Relaxed structures: I4/mmm In(001) on Pm-3m Ni3Ge(100)

9 cells of In(001) on 8 of Ni3Ge(100), with [010] along [011]; the film is strained by +0.4% and +0.4% in the plane and −0.7% along its normal. The learned potential PET-MAD placed the film on the substrate, for up to three pairs of terminations. DFT then relaxed up to 6 Å on each side of the interface, with the rest of the substrate held and the rest of the film rigid, and the same atoms of each slab alone.

The interface (Ge32In45Ni96), relaxed in r2SCAN+rVV10:
173
Lattice="7.0462 7.0462 0 -7.0462 7.0462 0 0 0 38.4" pbc="T T F"
Ge 0 0.001 7.427
Ni -1.762 1.761 7.417
Ni 1.761 1.761 7.417
Ge -3.523 3.524 7.427
Ge 0 3.524 7.427
Ge 3.524 3.524 7.427
Ni -5.285 5.284 7.417
Ni -1.762 5.284 7.417
Ni 1.762 5.284 7.417
Ni 5.285 5.284 7.417
Ge -3.523 7.047 7.427
Ge 0 7.047 7.427
Ge 3.523 7.047 7.427
Ni -1.762 8.807 7.417
Ni 1.762 8.807 7.417
Ge 0 10.57 7.427
Ni -0.001 1.762 9.134
Ni -1.762 3.525 9.136
Ni 1.761 3.525 9.136
Ni -3.524 5.286 9.134
Ni -0.001 5.286 9.134
Ni 3.522 5.286 9.134
Ni -5.285 7.048 9.136
Ni -1.762 7.048 9.136
Ni 1.761 7.048 9.136
Ni 5.284 7.048 9.136
Ni -3.524 8.809 9.134
Ni -0.001 8.809 9.134
Ni 3.522 8.809 9.134
Ni -1.762 10.571 9.136
Ni 1.761 10.571 9.136
Ni -0.001 12.332 9.134
Ge 0 0 10.914
Ni 1.76 1.762 10.893
Ge -3.523 3.523 10.914
Ge 0 3.523 10.914
Ge 3.523 3.523 10.914
Ni -1.763 5.285 10.893
Ni 1.76 5.285 10.893
Ni 5.283 5.285 10.893
Ge -3.523 7.046 10.914
Ge 0 7.046 10.914
Ge 3.523 7.046 10.914
Ni -1.764 8.808 10.893
Ni 1.76 8.808 10.893
Ni 5.283 8.808 10.893
Ge 0 10.569 10.914
Ni 1.76 12.331 10.893
Ni 0 1.762 12.649
Ni -1.762 3.523 12.649
Ni 1.762 3.523 12.649
Ni -3.523 5.285 12.649
Ni 0 5.285 12.649
Ni 3.523 5.285 12.649
Ni -5.285 7.046 12.649
Ni -1.762 7.046 12.649
Ni 1.762 7.046 12.649
Ni 5.285 7.046 12.649
Ni -3.523 8.808 12.649
Ni 0 8.808 12.649
Ni 3.523 8.808 12.649
Ni -1.762 10.569 12.649
Ni 1.762 10.569 12.649
Ni 0 12.331 12.649
Ge 0 0 14.411
Ni -1.762 1.762 14.411
Ni 1.762 1.762 14.411
Ge -3.523 3.523 14.411
Ge 0 3.523 14.411
Ge 3.523 3.523 14.411
Ni -5.285 5.285 14.411
Ni -1.762 5.285 14.411
Ni 1.762 5.285 14.411
Ni 5.285 5.285 14.411
Ge -3.523 7.046 14.411
Ge 0 7.046 14.411
Ge 3.523 7.046 14.411
Ni -1.762 8.808 14.411
Ni 1.762 8.808 14.411
Ge 0 10.569 14.411
Ni 3.524 5.287 16.125
Ni -0.004 1.76 16.194
Ni -1.776 3.516 16.183
Ni 1.752 3.507 16.165
Ni -3.525 5.28 16.164
Ni -0.022 5.284 16.173
Ni -5.281 7.044 16.176
Ni -1.765 7.042 16.174
Ni 1.757 7.074 16.151
Ni 5.289 7.075 16.151
Ni -3.523 8.794 16.155
Ni 0.004 8.807 16.192
Ni 3.522 8.816 16.176
Ni -1.75 10.554 16.166
Ni 1.775 10.563 16.186
Ni 0.023 12.332 16.171
Ni 1.776 5.317 17.803
Ni 5.274 5.32 17.802
Ge 0.001 0.022 17.943
Ge -0.035 3.495 17.914
Ni -5.227 5.285 17.933
Ni -1.823 5.281 17.929
Ge 0.002 7.071 17.941
Ge 3.522 7.077 17.941
Ni -5.243 8.768 17.936
Ni -1.8 8.767 17.931
Ge -3.523 10.515 17.89
Ge 0.038 10.546 17.916
Ge -3.522 7.049 18.006
Ni 1.808 8.813 17.974
Ni 5.235 8.814 17.97
Ge 3.522 10.552 18.038
Ni 1.751 3.621 19.54
Ni 3.525 5.226 19.452
Ni 0.047 5.278 19.459
Ni -1.749 10.667 19.533
Ni -0.051 12.33 19.472
Ni 0.02 1.766 19.614
Ni -0.028 8.815 19.619
Ni -3.523 5.29 19.723
Ni 1.791 6.936 19.689
Ni 5.25 6.94 19.684
Ni -1.725 3.548 19.788
Ni -5.308 7.039 19.772
Ni -1.727 7.034 19.764
Ni 3.522 8.777 19.844
Ni -3.514 8.853 19.768
Ni 1.724 10.595 19.789
In -1.451 1.49 21.636
In 1.599 2.237 21.597
In 1.449 8.541 21.636
In -1.597 9.335 21.618
In -3.517 3.663 21.743
In -0.799 5.348 21.726
In 3.514 6.151 21.691
In -3.498 6.989 21.7
In 0.843 12.4 21.724
In 1.418 5.38 23.918
In -3.579 9.957 23.944
In -1.437 12.332 23.874
In -6.076 7.548 24.021
In -1.016 7.582 24.033
In -1.073 3.249 24.086
In 3.553 8.011 24.148
In 1.107 10.279 24.091
In -3.518 5.427 24.237
In 1.193 3.147 26.425
In -1.156 5.496 26.425
In 3.542 5.496 26.425
In -3.505 7.845 26.425
In 1.193 7.845 26.425
In 5.89 7.845 26.425
In -1.156 10.194 26.425
In 3.542 10.194 26.425
In 1.193 12.542 26.425
In -1.155 3.142 28.765
In -3.504 5.491 28.765
In 1.194 5.491 28.765
In -5.852 7.839 28.765
In -1.155 7.839 28.765
In 3.543 7.839 28.765
In -3.504 10.188 28.765
In 1.194 10.188 28.765
In -1.155 12.537 28.765
In 1.194 3.146 31.106
In -1.155 5.495 31.106
In 3.543 5.495 31.106
In -3.504 7.843 31.106
In 1.194 7.843 31.106
In 5.892 7.844 31.106
In -1.155 10.192 31.106
In 3.543 10.192 31.106
In 1.194 12.541 31.106

The strained slab of I4/mmm In(001) alone (In45), relaxed in r2SCAN+rVV10:
45
Lattice="7.0462 7.0462 0 -7.0462 7.0462 0 0 0 22.4" pbc="T T F"
In 1.178 3.096 6.353
In -1.169 5.444 6.361
In 3.528 5.439 6.362
In -3.522 7.785 6.359
In 1.183 7.792 6.357
In 5.869 7.793 6.356
In -1.174 10.133 6.358
In 3.527 10.149 6.356
In 1.17 12.49 6.359
In -1.166 3.094 8.817
In -3.517 5.445 8.821
In 1.184 5.443 8.819
In -5.867 7.796 8.816
In -1.163 7.791 8.819
In 3.522 7.804 8.818
In -3.516 10.137 8.818
In 1.174 10.151 8.816
In -1.175 12.497 8.82
In 1.186 3.104 11.202
In -1.163 5.452 11.202
In 3.535 5.452 11.202
In -3.511 7.801 11.202
In 1.186 7.801 11.202
In 5.884 7.801 11.202
In -1.163 10.15 11.202
In 3.535 10.15 11.202
In 1.186 12.499 11.202
In -1.161 3.098 13.542
In -3.51 5.447 13.542
In 1.187 5.447 13.542
In -5.859 7.796 13.542
In -1.161 7.796 13.542
In 3.536 7.796 13.542
In -3.51 10.145 13.542
In 1.187 10.145 13.542
In -1.161 12.493 13.542
In 1.187 3.102 15.883
In -1.161 5.451 15.883
In 3.536 5.451 15.883
In -3.51 7.8 15.883
In 1.187 7.8 15.883
In 5.885 7.8 15.883
In -1.161 10.149 15.883
In 3.536 10.149 15.883
In 1.187 12.497 15.883

The interface (Ge32In45Ni96), relaxed in r2SCAN+rVV10:
173
Lattice="7.0462 7.0462 0 -7.0462 7.0462 0 0 0 38.4" pbc="T T F"
Ni 0 1.761 7.282
Ni -1.763 3.524 7.282
Ni 1.76 3.524 7.282
Ni -3.523 5.284 7.282
Ni 0 5.284 7.282
Ni 3.523 5.284 7.282
Ni -5.286 7.047 7.282
Ni -1.763 7.047 7.282
Ni 1.76 7.047 7.282
Ni 5.283 7.047 7.282
Ni -3.523 8.807 7.282
Ni 0 8.807 7.282
Ni 3.523 8.807 7.282
Ni -1.763 10.57 7.282
Ni 1.76 10.57 7.282
Ni 0 12.33 7.282
Ni -1.761 1.763 8.949
Ni 1.762 1.763 8.949
Ge -0.001 3.523 8.94
Ge 3.522 3.523 8.94
Ni -5.284 5.286 8.949
Ni -1.761 5.286 8.949
Ni 1.762 5.286 8.949
Ni 5.285 5.286 8.949
Ge -3.525 7.046 8.94
Ge -0.002 7.046 8.94
Ge 3.522 7.046 8.94
Ge 7.045 7.046 8.94
Ni -1.761 8.809 8.949
Ni 1.762 8.809 8.949
Ge -0.002 10.569 8.94
Ge 3.522 10.569 8.94
Ni -0.001 1.761 10.701
Ni -1.764 3.523 10.702
Ni 1.759 3.523 10.702
Ni -3.524 5.284 10.701
Ni -0.001 5.284 10.701
Ni 3.522 5.284 10.701
Ni -5.287 7.046 10.702
Ni -1.764 7.046 10.702
Ni 1.759 7.046 10.702
Ni 5.282 7.046 10.702
Ni -3.524 8.807 10.701
Ni -0.001 8.807 10.701
Ni 3.522 8.807 10.701
Ni -1.764 10.569 10.702
Ni 1.759 10.569 10.702
Ni -0.001 12.331 10.701
Ge 0 0 12.454
Ni -1.762 1.762 12.454
Ni 1.762 1.762 12.454
Ge -3.523 3.523 12.454
Ge 0 3.523 12.454
Ge 3.523 3.523 12.454
Ni -5.285 5.285 12.454
Ni -1.762 5.285 12.454
Ni 1.762 5.285 12.454
Ni 5.285 5.285 12.454
Ge -3.523 7.046 12.454
Ge 0 7.046 12.454
Ge 3.523 7.046 12.454
Ni -1.762 8.808 12.454
Ni 1.762 8.808 12.454
Ge 0 10.569 12.454
Ni 0 1.762 14.215
Ni -1.762 3.523 14.215
Ni 1.762 3.523 14.215
Ni -3.523 5.285 14.215
Ni 0 5.285 14.215
Ni 3.523 5.285 14.215
Ni -5.285 7.046 14.215
Ni -1.762 7.046 14.215
Ni 1.762 7.046 14.215
Ni 5.285 7.046 14.215
Ni -3.523 8.808 14.215
Ni 0 8.808 14.215
Ni 3.523 8.808 14.215
Ni -1.762 10.569 14.215
Ni 1.762 10.569 14.215
Ni 0 12.331 14.215
Ge 0.007 3.527 15.95
Ge -7.039 7.046 15.931
Ge 3.512 7.047 15.94
Ni -1.771 1.778 15.98
Ge -3.524 3.529 15.956
Ni -5.268 5.272 15.989
Ni -1.763 5.287 15.984
Ni 1.764 5.273 15.988
Ge -3.519 7.047 15.955
Ge 0.007 7.047 15.951
Ni -5.267 8.82 15.989
Ni -1.762 8.808 15.986
Ni 1.762 8.822 15.988
Ge -3.524 10.564 15.956
Ge 0.006 10.566 15.951
Ni -1.771 12.314 15.98
Ni 0.01 1.756 17.704
Ni -1.754 3.543 17.739
Ni 0.016 5.273 17.74
Ni 3.505 5.274 17.746
Ni -5.29 7.046 17.721
Ni -1.751 7.047 17.73
Ni 1.776 7.049 17.735
Ni 5.271 7.047 17.668
Ni 0.014 8.822 17.745
Ni 3.505 8.823 17.746
Ni -1.759 10.551 17.742
Ni 0.008 12.337 17.705
Ni 1.774 3.515 17.791
Ni -3.513 5.284 17.773
Ni -3.514 8.808 17.777
Ni 1.773 10.578 17.793
Ge -3.476 3.518 19.445
Ge -0.002 3.454 19.41
Ge -3.544 7.044 19.399
Ge 0.024 7.047 19.383
Ge 3.591 7.049 19.395
Ge 6.961 7.047 19.373
Ge -3.485 10.582 19.448
Ge -0.008 10.64 19.412
Ni -1.756 1.755 19.469
Ni 5.287 5.294 19.472
Ni -5.312 5.347 19.577
Ni -1.706 5.323 19.581
Ni 1.743 5.314 19.601
Ni -5.312 8.745 19.58
Ni -1.71 8.768 19.59
Ni 1.745 8.783 19.609
In 0.073 4.872 21.799
In -5.842 7.027 21.803
In -2.086 7.016 21.778
In 2.218 7.037 21.786
In 0.042 9.193 21.795
In 2.582 2.648 21.911
In 2.486 11.347 21.896
In -1.885 2.026 21.953
In -1.889 12.094 21.96
In -2.155 4.503 24.005
In -2.12 9.576 24.024
In 0.427 2.529 24.104
In 2.712 4.949 24.072
In 2.689 9.118 24.079
In 0.402 11.591 24.12
In -4.046 7.04 24.179
In 0.117 7.039 24.169
In 5.353 7.069 24.198
In -1.922 2.35 26.477
In -4.271 4.699 26.477
In 0.427 4.699 26.477
In -6.619 7.048 26.477
In -1.922 7.048 26.477
In 2.776 7.048 26.477
In -4.271 9.396 26.477
In 0.427 9.396 26.477
In -1.922 11.745 26.477
In 0.428 2.345 28.817
In -1.921 4.694 28.817
In 2.777 4.694 28.817
In -4.27 7.042 28.817
In 0.428 7.042 28.817
In 5.125 7.042 28.817
In -1.921 9.391 28.817
In 2.777 9.391 28.817
In 0.428 11.74 28.817
In -1.921 2.349 31.158
In -4.269 4.698 31.158
In 0.428 4.697 31.158
In -6.618 7.046 31.158
In -1.921 7.046 31.158
In 2.777 7.046 31.158
In -4.269 9.395 31.158
In 0.428 9.395 31.158
In -1.921 11.744 31.158
